Relaxed crystal structures

SrPuCl4 (C2/c), relaxed in r2SCAN+rVV10:
{"group": "C2/c", "cell": {"a": 9.036, "b": 12.874, "c": 6.633, "beta": 124.11}, "sites": [["Sr", "4e", 0, 0.1367, 0.25], ["Pu", "4e", 0, 0.5038, 0.25], ["Cl", "8f", 0.1175, 0.3219, 0.5782], ["Cl", "8f", 0.1941, 0.0584, 0.7594]]}

LiAlCl4 (I-4), relaxed in r2SCAN+rVV10:
{"group": "I-4", "cell": {"a": 5.399, "c": 10.238}, "sites": [["Al", "2a", 0, 0, 0], ["Li", "2c", 0, 0.5, 0.25], ["Cl", "8g", 0.2355, 0.2266, 0.12]]}

LiAlCl4 (Pmn21), relaxed in r2SCAN+rVV10:
{"group": "Pmn2_1", "cell": {"a": 7.451, "b": 6.488, "c": 6.059}, "sites": [["Al", "2a", 0, 0.8251, 0], ["Li", "2a", 0, 0.1661, 0.4946], ["Cl", "2a", 0, 0.8235, 0.3548], ["Cl", "2a", 0, 0.1397, 0.8878], ["Cl", "4b", 0.2329, 0.6661, 0.8787]]}

LiAlCl4 (Pc), relaxed in r2SCAN+rVV10:
{"group": "Pn", "cell": {"a": 7.642, "b": 6.419, "c": 6.075, "beta": 90.34}, "sites": [["Al", "2a", 0, 0.8333, 0], ["Li", "2a", 0.2499, 0.3333, 0.9947], ["Cl", "2a", 0.0058, 0.8204, 0.3537], ["Cl", "2a", -0.0037, 0.1492, 0.8843], ["Cl", "2a", 0.2305, 0.6825, 0.8758], ["Cl", "2a", 0.7681, 0.6761, 0.8859]]}

LiAlCl4 (P2/c), relaxed in r2SCAN+rVV10:
{"group": "P2/c", "cell": {"a": 5.711, "b": 6.913, "c": 6.006, "beta": 94.2}, "sites": [["Al", "2e", 0, 0.1426, 0.25], ["Li", "2f", 0.5, 0.6266, 0.25], ["Cl", "4g", 0.2241, 0.8913, 0.4397], ["Cl", "4g", 0.2462, 0.3662, 0.4085]]}

KBCl4 (I41/a), relaxed in r2SCAN+rVV10:
{"group": "I4_1/a", "origin": 2, "cell": {"a": 6.191, "c": 15.419}, "sites": [["B", "4a", 0, 0.25, 0.125], ["K", "4b", 0, 0.25, 0.625], ["Cl", "16f", 0.102, 0.0254, 0.1939]]}
